Relaxed structures: Pm-3m PrHg(110) on I4/mmm CaO2(001)

3 cells of PrHg(110) on 6 of CaO2(001), with [1-11] along [100]; the film is strained by +4.8% and −1.2% in the plane and −2.0% along its normal. The learned potential PET-MAD placed the film on the substrate, for up to three pairs of terminations. DFT then relaxed up to 6 Å on each side of the interface, with the rest of the substrate held and the rest of the film rigid, and the same atoms of each slab alone.

The interface (36 Ca, 15 Hg, 72 O and 15 Pr atoms), relaxed in r2SCAN+rVV10:
138
Lattice="6.5462 0 0 0 9.8194 0 0 0 44.8" pbc="T T F"
O 3.271 3.264 6.519
O 6.544 3.264 6.519
O 3.271 6.537 6.519
O 6.544 6.537 6.519
O 3.271 9.81 6.519
O 6.544 9.81 6.519
Ca 1.634 1.629 7.342
Ca 4.907 1.629 7.342
Ca 1.634 4.902 7.342
Ca 4.907 4.902 7.342
Ca 1.634 8.175 7.342
Ca 4.907 8.175 7.342
O 0 3.267 8.028
O 3.273 3.267 8.028
O 0 6.54 8.028
O 3.273 6.54 8.028
O 0 9.813 8.028
O 3.273 9.813 8.028
O 1.622 1.641 9.881
O 4.895 1.641 9.881
O 1.622 4.914 9.881
O 4.895 4.914 9.881
O 1.622 8.188 9.881
O 4.895 8.188 9.881
Ca 3.264 0.001 10.643
Ca 6.537 0.001 10.643
Ca 3.264 3.274 10.643
Ca 6.537 3.274 10.643
Ca 3.264 6.547 10.643
Ca 6.537 6.547 10.643
O 1.637 1.637 11.379
O 4.91 1.637 11.379
O 1.637 4.91 11.379
O 4.91 4.91 11.379
O 1.637 8.183 11.379
O 4.91 8.183 11.379
O 0 0 13.192
O 3.273 0 13.192
O 0 3.273 13.192
O 3.273 3.273 13.192
O 0 6.546 13.192
O 3.273 6.546 13.192
Ca 1.637 1.637 13.944
Ca 4.91 1.637 13.944
Ca 1.637 4.91 13.944
Ca 4.91 4.91 13.944
Ca 1.637 8.183 13.944
Ca 4.91 8.183 13.944
O 0 0 14.696
O 3.273 0 14.696
O 0 3.273 14.696
O 3.273 3.273 14.696
O 0 6.546 14.696
O 3.273 6.546 14.696
O 1.637 1.637 16.509
O 4.91 1.637 16.509
O 1.637 4.91 16.509
O 4.91 4.91 16.509
O 1.637 8.183 16.509
O 4.91 8.183 16.509
Ca 0 0 17.261
Ca 3.273 0 17.261
Ca 0 3.273 17.261
Ca 3.273 3.273 17.261
Ca 0 6.546 17.261
Ca 3.273 6.546 17.261
O 1.637 1.637 18.012
O 4.91 1.637 18.012
O 1.637 4.91 18.012
O 4.91 4.91 18.012
O 1.637 8.183 18.012
O 4.91 8.183 18.012
O 0 0 19.826
O 3.273 0 19.826
O 0 3.273 19.826
O 3.273 3.273 19.826
O 0 6.546 19.826
O 3.273 6.546 19.826
Ca 1.622 1.668 20.361
Ca 4.897 4.933 20.392
Ca 1.621 8.148 20.381
Ca 4.915 1.639 20.485
Ca 4.897 8.195 20.912
Ca 1.616 4.881 20.988
O 0.071 0.074 21.324
O 3.185 0.101 21.294
O 3.314 3.202 21.325
O 6.493 3.189 21.332
O 6.513 6.544 21.308
O 3.235 6.563 21.32
O 1.609 4.902 23.231
O 4.861 8.217 23.169
Ca 3.253 9.776 23.516
Ca 6.544 6.565 23.634
Ca 3.253 3.44 23.795
Ca 3.249 6.608 23.787
Ca 6.387 9.816 23.797
O 4.809 1.685 23.943
O 1.576 8.261 23.92
Ca 0.007 3.367 24.021
O 4.918 5.002 24.015
O 1.664 1.574 24.076
O 2.201 0.927 25.32
O 0.321 6.392 25.86
O 3.262 3.641 26.041
O 3.423 6.998 26.042
O 6.002 9.649 26.044
O 6.17 3.179 26.239
Pr 4.436 1.671 26.332
Pr 1.416 8.28 26.303
Pr 4.977 5.217 26.483
Hg 1.839 5.12 27.397
Hg 1.017 1.683 27.455
Hg 4.651 8.375 27.59
Hg 2.632 0.255 29.696
Hg 6.536 6.724 29.751
Pr 5.837 0.138 29.917
Hg 4.585 3.421 29.928
Pr 3.312 6.818 29.895
Pr 1.289 3.499 29.953
Hg 0.234 1.805 32.504
Pr 3.508 1.805 32.504
Hg 2.417 5.078 32.504
Pr 5.69 5.078 32.504
Pr 1.325 8.351 32.504
Hg 4.599 8.351 32.504
Pr 5.694 0.159 35.196
Pr 1.33 3.432 35.196
Pr 3.512 6.705 35.196
Hg 2.426 0.167 35.378
Hg 4.608 3.44 35.378
Hg 0.244 6.713 35.378
Hg 0.247 1.796 37.873
Hg 2.429 5.069 37.873
Hg 4.612 8.343 37.873
Pr 3.521 1.798 37.989
Pr 5.703 5.071 37.989
Pr 1.339 8.344 37.989

The strained slab of Pm-3m PrHg(110) alone (15 Hg and 15 Pr atoms), relaxed in r2SCAN+rVV10:
30
Lattice="6.5462 0 0 0 9.8194 0 0 0 24" pbc="T T F"
Hg 0.025 1.854 6.833
Pr 3.298 1.854 6.757
Hg 2.207 5.127 6.833
Pr 5.48 5.127 6.757
Pr 1.116 8.4 6.757
Hg 4.389 8.4 6.833
Hg 2.205 0.219 9.279
Hg 4.387 3.492 9.279
Hg 0.023 6.765 9.279
Pr 5.477 0.221 9.397
Pr 1.113 3.494 9.397
Pr 3.295 6.767 9.397
Hg 0.018 1.859 11.991
Pr 3.291 1.859 11.991
Hg 2.2 5.133 11.991
Pr 5.473 5.133 11.991
Pr 1.109 8.406 11.991
Hg 4.382 8.406 11.991
Pr 5.477 0.214 14.682
Pr 1.113 3.487 14.682
Pr 3.295 6.76 14.682
Hg 2.209 0.222 14.864
Hg 4.391 3.495 14.864
Hg 0.027 6.768 14.864
Hg 0.031 1.851 17.36
Hg 2.213 5.124 17.36
Hg 4.395 8.397 17.36
Pr 3.304 1.852 17.475
Pr 5.486 5.126 17.475
Pr 1.122 8.399 17.475
